Relaxed point defects in TaTe3 (Cmcm)

Each is one defect in a periodic cell, named by the atoms that it adds and removes. Nearby atoms may have rearranged, and its site needn't be the most stable one. Unless it was free, the lattice is the bulk crystal's, which may come from another functional.

One Te vacancy (Ta12Te35), relaxed in r2SCAN+rVV10:
47
Lattice="-10.9224 0 0 -5.4612 -6.7719 -8.7174 21.8448 0 17.4347" pbc="T T T"
Te -10.922 -5.668 -6.501
Te -7.237 -5.661 -6.371
Te -3.686 -5.661 -6.371
Te -9.066 -4.712 -3.722
Te -1.856 -4.712 -3.722
Ta -10.922 -3.174 -2.15
Ta -7.394 -3.054 -2.149
Ta -3.529 -3.054 -2.149
Te -5.461 -4.924 -1.807
Te -1.827 -4.704 -0.568
Te 1.827 -4.704 -0.568
Te -7.232 -2.097 0.596
Te -3.691 -2.097 0.596
Te 0 -2.031 0.634
Te -3.683 -5.655 2.074
Te 3.683 -5.655 2.074
Te 0 -5.663 2.196
Ta -1.818 -3.556 2.221
Ta 1.818 -3.556 2.221
Ta 5.461 -3.56 2.271
Te -3.629 -2.015 3.847
Te 0 -2.046 3.842
Te 3.629 -2.015 3.847
Te 5.461 -4.743 4.947
Te 1.829 -4.781 4.956
Te 9.093 -4.781 4.956
Te 1.834 -1.143 6.549
Te 9.089 -1.143 6.549
Ta 0 -3.26 6.56
Ta 3.651 -3.241 6.561
Ta 7.271 -3.241 6.561
Te 5.461 -1.112 6.562
Te 9.093 -4.777 8.165
Te 12.752 -4.777 8.165
Te 5.461 -4.737 8.173
Te 3.628 -2.024 9.279
Te 7.295 -2.024 9.279
Te 10.922 -2.05 9.28
Ta 9.108 -3.561 10.906
Ta 12.737 -3.561 10.906
Ta 16.384 -3.574 10.854
Te 7.223 -2.13 12.539
Te 14.622 -2.13 12.539
Te 10.922 -2.048 12.496
Te 9.159 -0.978 15.303
Te 12.686 -0.978 15.303
Te 16.384 -1.01 15.28

One Ta vacancy (Ta11Te36), relaxed in r2SCAN+rVV10:
47
Lattice="-10.9224 0 0 -5.4612 -6.7719 -8.7174 21.8448 0 17.4347" pbc="T T T"
Te -10.922 -5.721 -6.538
Te -7.149 -5.524 -6.538
Te -3.773 -5.524 -6.538
Te -9.112 -4.834 -3.789
Te -1.811 -4.834 -3.789
Te -5.461 -4.918 -3.68
Ta -10.922 -3.271 -2.225
Ta -7.254 -3.309 -2.187
Ta -3.668 -3.309 -2.187
Te -5.461 -4.826 -0.587
Te -1.812 -4.763 -0.589
Te 1.812 -4.763 -0.589
Te -7.291 -2.046 0.549
Te -3.631 -2.046 0.549
Te 0 -2.033 0.526
Te 0 -5.67 2.179
Te 3.655 -5.636 2.179
Te 7.267 -5.636 2.179
Ta -1.797 -3.552 2.179
Ta 1.797 -3.552 2.179
Ta 5.461 -3.49 2.179
Te -3.631 -2.046 3.809
Te 0 -2.033 3.832
Te 3.631 -2.046 3.809
Te 1.812 -4.763 4.948
Te 5.461 -4.826 4.946
Te 9.111 -4.763 4.948
Ta 3.668 -3.309 6.546
Ta 7.254 -3.309 6.546
Te 5.461 -1.176 6.521
Ta 0 -3.271 6.584
Te 1.869 -1.16 6.785
Te 9.053 -1.16 6.785
Te 5.461 -4.918 8.039
Te 9.112 -4.834 8.148
Te 12.733 -4.834 8.148
Te 3.546 -2.018 9.179
Te 7.376 -2.018 9.179
Te 10.922 -2.102 9.321
Ta 9.077 -3.624 10.897
Ta 12.768 -3.624 10.897
Te 10.922 -2.102 12.472
Te 7.376 -2.018 12.615
Te 14.469 -2.018 12.615
Te 9.053 -1.16 15.008
Te 12.792 -1.16 15.008
Te 16.384 -1.176 15.273
